Relaxed structures: C2/m TaSb2(20-1) on Pm-3m LaMg(100)

5 cells of TaSb2(20-1) on 8 of LaMg(100), with [132] along [012]; the film is strained by −2.0% and −3.5% in the plane and +2.0% along its normal. The learned potential PET-MAD placed the film on the substrate, for up to three pairs of terminations. DFT then relaxed up to 6 Å on each side of the interface, with the rest of the substrate held and the rest of the film rigid, and the same atoms of each slab alone.

The interface (24 La, 24 Mg, 60 Sb and 30 Ta atoms), relaxed in r2SCAN+rVV10:
138
Lattice="3.9634 7.9269 0 -11.8903 7.9269 0 0 0 40.32" pbc="T T F"
Mg -1.98 1.974 7.268
Mg -5.943 5.938 7.268
Mg -1.98 5.938 7.268
Mg 1.984 5.938 7.268
Mg -9.906 9.901 7.268
Mg -5.943 9.901 7.268
Mg -1.98 9.901 7.268
Mg -5.943 13.865 7.268
La -3.963 3.959 9.242
La 0 3.96 9.242
La -7.927 7.923 9.242
La -3.963 7.923 9.242
La 0 7.923 9.242
La -7.927 11.886 9.242
La -3.963 11.886 9.242
La -7.927 15.85 9.242
Mg -1.979 1.979 11.226
Mg -5.943 5.942 11.226
Mg -1.979 5.942 11.226
Mg 1.984 5.942 11.226
Mg -9.906 9.906 11.226
Mg -5.943 9.906 11.226
Mg -1.979 9.906 11.226
Mg -5.943 13.869 11.226
La -4.039 3.946 13.036
La -0.051 3.974 13.13
La -7.925 11.934 13.095
La -7.892 15.814 13.097
La -7.786 7.896 13.196
La -0.071 7.913 13.218
La -3.925 8.035 13.166
La -3.96 11.859 13.275
Mg -2.004 1.978 14.851
Mg -9.867 9.903 14.909
Mg -2.177 5.809 15.041
Mg 1.906 5.886 14.972
Mg -5.913 13.982 15.037
Mg -5.744 5.938 15.088
Mg -6.096 10.08 15.172
Mg -1.862 9.971 15.267
La 3.317 7.957 17.096
La -7.703 12.364 17.223
La -3.35 3.489 17.335
La 0.598 3.703 17.324
La -4.308 8.271 17.267
La -0.563 7.359 17.448
La -3.532 12.262 17.445
La -8.628 8.195 17.461
Sb 2.191 5.958 19.479
Sb -5.925 13.779 19.5
Sb -5.012 4.532 19.648
Sb 0.786 9.192 19.634
Sb 0.524 1.209 19.661
Sb -1.289 4.341 19.724
Sb -6.426 7.597 19.677
Sb -8.062 10.618 19.693
Sb -2.796 7.364 19.808
Sb -4.535 10.507 19.804
Ta -1.848 9.902 20.653
Ta 1.32 3.613 20.769
Ta -7.464 5.161 20.765
Ta -0.231 6.748 20.766
Ta -8.938 8.253 20.815
Ta -3.333 3.252 21.712
Ta 2.289 7.972 21.727
Ta -8.078 12.706 21.704
Ta -4.876 6.401 21.793
Ta -6.471 9.567 21.841
Sb -0.697 2.571 22.376
Sb -2.251 5.738 22.42
Sb -3.817 8.922 22.395
Sb -5.465 12.094 22.419
Sb -7.019 15.206 22.386
Sb 1.263 5.517 22.834
Sb -0.329 8.696 22.803
Sb -9.086 10.252 22.849
Sb -1.948 11.831 22.808
Sb -7.46 7.066 22.872
Sb -3.451 3.159 24.786
Sb -5.037 6.33 24.786
Sb 2.098 7.915 24.786
Sb -6.622 9.5 24.786
Sb -8.207 12.671 24.786
Sb 0.017 2.889 25.104
Sb -1.568 6.06 25.104
Sb -10.288 7.645 25.104
Sb -3.154 9.23 25.104
Sb -4.739 12.401 25.104
Ta 1.078 5.41 25.76
Ta -7.642 6.995 25.76
Ta -0.508 8.581 25.76
Ta -9.227 10.166 25.76
Ta -2.093 11.752 25.76
Ta -1.947 1.928 26.947
Ta -3.532 5.099 26.947
Ta -5.118 8.27 26.947
Ta -6.703 11.441 26.947
Ta -8.289 14.611 26.947
Sb -0.885 4.442 27.601
Sb -2.47 7.612 27.601
Sb -11.19 9.198 27.601
Sb -4.056 10.783 27.601
Sb -5.641 13.954 27.601
Sb -6.136 5.765 27.925
Sb 0.998 7.35 27.925
Sb -7.722 8.936 27.925
Sb -0.587 10.521 27.925
Sb -9.307 12.107 27.925
Sb -2.078 1.854 29.863
Sb -3.664 5.024 29.863
Sb -5.249 8.195 29.863
Sb -6.835 11.366 29.863
Sb -8.42 14.537 29.863
Sb -0.195 4.774 30.304
Sb -8.915 6.359 30.304
Sb -1.781 7.944 30.304
Sb -10.5 9.53 30.304
Sb -3.366 11.115 30.304
Ta -6.266 5.701 30.861
Ta 0.868 7.286 30.861
Ta -7.852 8.872 30.861
Ta -0.718 10.457 30.861
Ta -9.437 12.043 30.861
Ta -0.636 0.593 31.958
Ta -2.221 3.764 31.958
Ta -3.807 6.935 31.958
Ta -5.392 10.105 31.958
Ta -6.978 13.276 31.958
Sb 0.463 3.118 32.866
Sb -1.123 6.289 32.866
Sb -9.842 7.875 32.866
Sb -2.708 9.46 32.866
Sb -4.294 12.631 32.866
Sb -4.744 4.48 33.125
Sb 2.391 6.065 33.125
Sb -6.329 7.651 33.125
Sb 0.805 9.236 33.125
Sb -7.914 10.822 33.125

The strained slab of C2/m TaSb2(20-1) alone (60 Sb and 30 Ta atoms), relaxed in r2SCAN+rVV10:
90
Lattice="3.9634 7.9269 0 -11.8903 7.9269 0 0 0 26.88" pbc="T T F"
Sb -4.769 4.523 6.727
Sb 2.365 6.108 6.727
Sb -6.354 7.694 6.727
Sb 0.78 9.279 6.727
Sb -7.94 10.865 6.727
Sb 0.281 1.126 6.796
Sb -1.304 4.296 6.796
Sb -2.889 7.467 6.796
Sb -4.475 10.638 6.796
Sb -6.06 13.809 6.796
Ta 1.357 3.629 7.765
Ta -7.363 5.214 7.765
Ta -0.229 6.799 7.765
Ta -8.948 8.385 7.765
Ta -1.814 9.97 7.765
Ta -3.314 3.275 8.913
Ta -4.899 6.445 8.913
Ta 2.235 8.031 8.913
Ta -6.484 9.616 8.913
Ta -8.07 12.787 8.913
Sb -0.653 2.629 9.443
Sb -2.238 5.8 9.443
Sb -10.958 7.386 9.443
Sb -3.824 8.971 9.443
Sb -5.409 12.142 9.443
Sb -5.917 3.956 9.895
Sb 1.217 5.542 9.895
Sb -7.502 7.127 9.895
Sb -0.368 8.712 9.895
Sb -9.088 10.298 9.895
Sb -3.456 3.204 11.872
Sb -5.041 6.375 11.872
Sb 2.093 7.96 11.872
Sb -6.626 9.545 11.872
Sb -8.212 12.716 11.872
Sb 0.013 2.934 12.19
Sb -1.573 6.105 12.19
Sb -10.292 7.69 12.19
Sb -3.158 9.275 12.19
Sb -4.744 12.446 12.19
Ta 1.073 5.455 12.846
Ta -7.646 7.04 12.846
Ta -0.512 8.626 12.846
Ta -9.232 10.211 12.846
Ta -2.097 11.797 12.846
Ta -1.951 1.973 14.033
Ta -3.537 5.144 14.033
Ta -5.122 8.315 14.033
Ta -6.707 11.486 14.033
Ta -8.293 14.656 14.033
Sb -0.889 4.487 14.687
Sb -2.475 7.657 14.687
Sb -11.194 9.243 14.687
Sb -4.06 10.828 14.687
Sb -5.646 13.999 14.687
Sb -6.141 5.81 15.011
Sb 0.994 7.395 15.011
Sb -7.726 8.981 15.011
Sb -0.592 10.566 15.011
Sb -9.311 12.152 15.011
Sb -2.083 1.899 16.95
Sb -3.668 5.069 16.95
Sb -5.253 8.24 16.95
Sb -6.839 11.411 16.95
Sb -8.424 14.582 16.95
Sb -0.2 4.819 17.39
Sb -8.919 6.404 17.39
Sb -1.785 7.989 17.39
Sb -10.505 9.575 17.39
Sb -3.371 11.16 17.39
Ta -6.271 5.746 17.947
Ta 0.864 7.332 17.947
Ta -7.856 8.917 17.947
Ta -0.722 10.502 17.947
Ta -9.441 12.088 17.947
Ta -0.64 0.638 19.044
Ta -2.226 3.809 19.044
Ta -3.811 6.98 19.044
Ta -5.396 10.15 19.044
Ta -6.982 13.321 19.044
Sb 0.458 3.164 19.952
Sb -1.127 6.334 19.952
Sb -9.847 7.92 19.952
Sb -2.712 9.505 19.952
Sb -4.298 12.676 19.952
Sb -4.748 4.525 20.211
Sb 2.386 6.111 20.211
Sb -6.333 7.696 20.211
Sb 0.801 9.281 20.211
Sb -7.919 10.867 20.211

The interface (24 La, 24 Mg, 60 Sb and 30 Ta atoms), relaxed in r2SCAN+rVV10:
138
Lattice="3.9634 7.9269 0 -11.8903 7.9269 0 0 0 38.4" pbc="T T F"
La -3.967 3.962 6.906
La -0.004 3.962 6.906
La -7.931 7.925 6.906
La -3.967 7.925 6.906
La -0.004 7.925 6.906
La 3.96 7.925 6.906
La -7.931 11.889 6.906
La -3.967 11.889 6.906
Mg -1.983 1.981 8.75
Mg -5.947 5.944 8.75
Mg -1.983 5.944 8.75
Mg 1.98 5.945 8.75
Mg -9.91 9.908 8.75
Mg -5.947 9.908 8.75
Mg -1.983 9.908 8.75
Mg -5.947 13.871 8.75
La -3.968 3.964 10.718
La -0.005 3.964 10.718
La -7.932 7.928 10.718
La -3.968 7.928 10.718
La -0.005 7.928 10.718
La 3.959 7.928 10.718
La -7.932 11.891 10.718
La -3.968 11.891 10.718
Mg -1.937 2.218 12.727
Mg -5.875 5.563 12.78
Mg -2.018 10.24 12.805
Mg -5.889 13.763 12.816
Mg 2.056 5.522 12.932
Mg -2.111 5.568 12.882
Mg -10.05 10.197 12.866
Mg -5.841 10.629 13.05
La 0.045 7.846 13.748
La -7.662 8.119 13.702
La -4.097 8.019 14.156
La 3.937 7.905 14.779
La -0.365 3.545 15.31
La -4.049 3.928 15.365
La -3.702 11.978 15.386
La -7.683 12.563 15.445
Mg -9.478 9.974 15.926
Mg -1.778 6.354 15.98
Mg 1.372 6.239 16.13
Mg -1.763 9.16 16.059
Mg -8.988 6.993 16.279
Mg -6.567 9.526 16.29
Mg -5.852 6.654 16.361
Mg 1.29 9.143 16.37
Sb -3.731 7.75 18.044
Sb -0.466 1.344 18.082
Sb 1.532 4.237 18.054
Sb -2.188 4.494 18.088
Sb -5.247 10.938 18.195
Sb -6.93 13.999 18.186
Sb -0.204 7.507 18.273
Sb -1.782 10.779 18.252
Sb -7.417 5.848 18.419
Sb -8.864 8.985 18.435
Ta -4.724 5.272 19.148
Ta 2.41 6.808 19.087
Ta -6.259 8.383 19.236
Ta 0.828 10.014 19.166
Ta -7.852 11.518 19.168
Ta -0.588 3.308 20.19
Ta -2.184 6.487 20.23
Ta -10.929 8.044 20.289
Ta -3.747 9.655 20.263
Ta -5.383 12.806 20.345
Sb 0.454 5.811 20.843
Sb -8.292 7.396 20.945
Sb -1.134 8.998 20.88
Sb -9.873 10.578 20.892
Sb -2.717 12.157 20.92
Sb -3.196 4.005 21.261
Sb -4.767 7.163 21.288
Sb 2.33 8.749 21.251
Sb -6.37 10.306 21.315
Sb -8.011 13.483 21.273
Sb -0.751 3.234 23.267
Sb -2.336 6.405 23.267
Sb -11.056 7.99 23.267
Sb -3.921 9.576 23.267
Sb -5.507 12.746 23.267
Sb -6.002 4.549 23.584
Sb 1.132 6.135 23.584
Sb -7.587 7.72 23.584
Sb -0.453 9.306 23.584
Sb -9.173 10.891 23.584
Ta -3.356 3.9 24.241
Ta -4.941 7.07 24.241
Ta 2.193 8.656 24.241
Ta -6.527 10.241 24.241
Ta -8.112 13.412 24.241
Ta 0.753 2.003 25.427
Ta -0.832 5.174 25.427
Ta -9.552 6.76 25.427
Ta -2.417 8.345 25.427
Ta -4.003 11.516 25.427
Sb 1.816 4.517 26.082
Sb -6.904 6.102 26.082
Sb 0.23 7.688 26.082
Sb -8.489 9.273 26.082
Sb -1.355 10.858 26.082
Sb -1.85 2.669 26.406
Sb -3.436 5.84 26.406
Sb 3.699 7.425 26.406
Sb -5.021 9.011 26.406
Sb -6.606 12.182 26.406
Sb 0.622 1.929 28.344
Sb -0.963 5.1 28.344
Sb -9.683 6.685 28.344
Sb -2.549 8.27 28.344
Sb -4.134 11.441 28.344
Sb -4.629 3.263 28.785
Sb -6.214 6.434 28.785
Sb 0.92 8.019 28.785
Sb -7.8 9.605 28.785
Sb -9.385 12.775 28.785
Ta -1.98 2.605 29.342
Ta -3.566 5.776 29.342
Ta 3.568 7.362 29.342
Ta -5.151 8.947 29.342
Ta -6.737 12.118 29.342
Ta 0.479 3.839 30.439
Ta -1.106 7.01 30.439
Ta -9.826 8.595 30.439
Ta -2.692 10.18 30.439
Ta -4.277 13.351 30.439
Sb -5.556 4.779 31.346
Sb 1.578 6.364 31.346
Sb -7.142 7.95 31.346
Sb -0.008 9.535 31.346
Sb -8.727 11.12 31.346
Sb -0.458 1.384 31.605
Sb -2.043 4.555 31.605
Sb -3.629 7.726 31.605
Sb -5.214 10.897 31.605
Sb -6.799 14.067 31.605
